Relaxed surfaces of CdGa4Sb4Se (Cm)

Miller indices refer to the conventional cell with roughly a = 14.4 Å, b = 4.3 Å, c = 10.6 Å, beta = 119.5°. A slab's termination, or an adsorbate's site, needn't be the most stable one. Unless it was free, the lattice is the bulk crystal's, which may come from another functional.

A (30-2) slab (5 Cd, 20 Ga, 20 Sb and 5 Se atoms), relaxed in r2SCAN with the first 10 atoms held:
50
Lattice="4.3299 0 0 0 30.8144 0 0 0 23.201" pbc="T T F"
Sb 0 23.063 11.517
Cd 2.165 3.187 11.569
Se 0 4.857 11.582
Sb 0 10.766 11.644
Ga 2.165 15.392 11.577
Ga 2.165 21.538 11.607
Ga 2.165 27.777 11.637
Ga 2.165 9.261 11.684
Sb 0 16.922 11.655
Sb 0 29.301 11.667
Sb 0 10.89 6.767
Sb 0 29.389 6.997
Sb 0 17.04 7.122
Sb 0 4.814 7.18
Se 0 23.553 7.201
Ga 2.165 9.707 7.665
Ga 2.165 3.481 7.833
Cd 2.165 22.151 7.79
Ga 2.165 28.127 7.774
Ga 2.165 15.83 7.936
Cd 0 12.227 9.247
Ga 0 30.699 9.343
Sb 2.165 1.419 9.381
Ga 0 6.24 9.422
Ga 0 18.439 9.435
Ga 0 24.632 9.39
Sb 2.165 7.765 9.492
Se 2.165 13.987 9.499
Sb 2.165 19.968 9.464
Sb 2.165 26.162 9.523
Sb 2.165 13.792 13.699
Se 2.165 26.297 13.667
Sb 2.165 1.469 13.828
Ga 0 6.136 13.784
Sb 2.165 7.654 13.773
Ga 0 12.248 13.835
Ga 0 18.534 13.844
Sb 2.165 20.074 13.823
Cd 0 24.547 13.903
Ga 0 30.764 13.921
Ga 2.165 28.093 15.288
Ga 2.165 3.476 15.438
Cd 2.165 15.978 15.368
Ga 2.165 9.677 15.458
Ga 2.165 22.066 15.589
Se 0 17.358 15.98
Sb 0 4.807 16.088
Sb 0 10.961 16.205
Sb 0 29.269 16.164
Sb 0 23.289 16.424

A (010) slab (5 Cd, 20 Ga, 20 Sb and 5 Se atoms), relaxed in r2SCAN:
50
Lattice="10.6265 0 0 3.6297 12.5462 0 0 0 23.0398" pbc="T T F"
Sb 2.789 0.058 6.866
Sb 9.685 2.767 6.882
Sb 2.848 7.577 6.94
Sb 9.932 10.075 6.937
Se 6.007 4.802 7.133
Cd 0.103 0.262 7.603
Ga 7.248 2.767 7.725
Ga 10.944 7.765 7.704
Ga 7.393 10.332 7.663
Ga 3.699 5.229 7.778
Ga 3.479 0.985 9.249
Ga 10.521 3.638 9.264
Cd 6.972 6.125 9.319
Ga 3.491 8.723 9.286
Ga 10.662 11.109 9.277
Se 13.163 11.051 9.335
Sb 6.138 1.106 9.389
Sb 2.586 3.512 9.382
Sb 9.762 6.151 9.373
Sb 6.135 8.772 9.358
Ga 6.998 2.432 11.52
Sb 9.628 2.513 11.52
Se 5.989 4.749 11.52
Ga 3.472 4.852 11.52
Sb 2.707 7.446 11.52
Ga 10.665 7.41 11.52
Sb 9.804 9.929 11.52
Ga 7.123 9.969 11.52
Sb 6.249 12.441 11.52
Cd 14.077 12.377 11.52
Sb 6.138 1.106 13.651
Sb 2.586 3.512 13.658
Cd 6.972 6.125 13.721
Sb 9.762 6.151 13.667
Sb 6.135 8.772 13.681
Se 13.163 11.051 13.704
Ga 3.479 0.985 13.791
Ga 10.521 3.638 13.776
Ga 3.491 8.723 13.753
Ga 10.662 11.109 13.762
Ga 7.248 2.767 15.315
Ga 3.699 5.229 15.261
Ga 10.944 7.765 15.336
Cd 0.103 0.262 15.437
Ga 7.393 10.332 15.377
Se 6.007 4.802 15.907
Sb 2.848 7.577 16.099
Sb 9.932 10.075 16.102
Sb 2.789 0.058 16.174
Sb 9.685 2.767 16.158

A (510) slab (5 Cd, 20 Ga, 20 Sb and 5 Se atoms), relaxed in r2SCAN with the first 10 atoms held:
50
Lattice="10.6265 0 0 -3.4984 12.511 0 0 0 23.2955" pbc="T T F"
Sb 6.074 2.506 11.532
Ga 3.448 2.476 11.585
Ga 7.034 4.976 11.589
Sb 6.188 9.964 11.616
Sb -0.875 12.466 11.616
Sb -0.922 4.934 11.661
Ga -0.062 7.438 11.657
Cd 3.398 9.935 11.666
Ga 7.094 12.44 11.661
Se 2.439 7.377 11.763
Sb 2.688 7.409 6.828
Sb 6.365 2.345 6.914
Sb 6.307 9.763 7.049
Sb -0.695 4.774 7.071
Se -1.046 12.332 7.425
Ga 0.283 7.137 7.718
Ga 3.732 9.639 7.728
Cd 3.774 2.171 7.832
Ga 7.369 4.617 7.76
Ga 7.214 12.039 7.907
Ga 6.975 1.33 9.3
Cd 3.351 6.276 9.343
Ga -0.059 3.744 9.435
Sb 6.165 6.228 9.431
Ga 7.067 8.72 9.421
Ga -0.05 11.221 9.401
Sb 2.577 11.325 9.364
Sb 9.654 1.247 9.548
Sb -0.887 8.713 9.464
Se 2.449 3.679 9.604
Sb 2.585 3.753 13.731
Sb 6.085 6.257 13.712
Sb 9.666 1.242 13.805
Ga 3.447 6.275 13.83
Sb -0.953 8.681 13.836
Ga 7.002 8.742 13.807
Cd 6.868 1.245 13.915
Ga -0.072 3.744 13.928
Ga -0.09 11.203 13.891
Se 2.443 11.171 13.897
Ga 3.672 9.629 15.348
Ga 3.667 2.081 15.446
Ga -3.286 12.122 15.435
Ga 0.177 7.01 15.526
Cd 7.24 4.577 15.595
Sb 6.183 9.861 16.114
Se 5.909 2.309 16.19
Sb 2.705 7.336 16.167
Sb -0.771 12.272 16.242
Sb -0.708 4.694 16.329

A (11-4) slab (5 Cd, 20 Ga, 20 Sb and 5 Se atoms), relaxed in r2SCAN with the first 10 atoms held:
50
Lattice="7.5018 0 0 2.4519 17.7147 0 0 0 23.2881" pbc="T T F"
Se 7.532 7.857 11.534
Cd 7.46 10.589 11.618
Ga 0.051 0.012 11.739
Sb 5.04 0.891 11.723
Ga 5.012 3.539 11.696
Ga 2.426 7.116 11.708
Sb 4.849 11.563 11.7
Ga 4.927 14.211 11.734
Sb 2.461 15.09 11.744
Sb 2.496 4.465 11.754
Sb 4.636 0.747 7.016
Sb 2.325 4.325 7.147
Se 2.539 14.842 7.086
Sb 7.4 7.882 7.177
Sb 4.863 11.448 7.169
Cd 9.564 17.432 7.7
Ga 4.623 3.225 7.818
Ga 2.195 6.816 7.913
Ga 4.588 13.967 7.898
Ga 7.151 10.372 7.966
Se 8.812 11.436 9.38
Cd 8.771 14.187 9.36
Ga 3.767 0.118 9.456
Ga 1.314 3.541 9.514
Sb 6.28 4.41 9.54
Ga 6.295 7.067 9.465
Ga 3.731 10.686 9.468
Sb 1.267 0.905 9.584
Sb 3.788 8.023 9.595
Sb 6.166 15.161 9.563
Se 6.315 4.381 13.694
Sb 3.643 8.045 13.848
Sb 1.294 0.982 13.909
Sb 8.736 11.579 13.889
Sb 6.238 15.065 13.897
Ga 6.23 17.707 13.882
Ga 1.228 3.655 13.974
Cd 6.31 7.128 13.961
Ga 3.708 10.704 13.973
Ga 8.769 14.226 13.971
Cd 4.534 3.379 15.426
Ga 9.646 17.405 15.495
Ga 2.013 6.956 15.587
Ga 7.117 10.439 15.589
Ga 4.58 13.946 15.599
Se 5.031 0.743 15.897
Sb 2.134 4.423 16.325
Sb 4.787 11.431 16.318
Sb 2.265 14.959 16.373
Sb 7.311 7.979 16.467
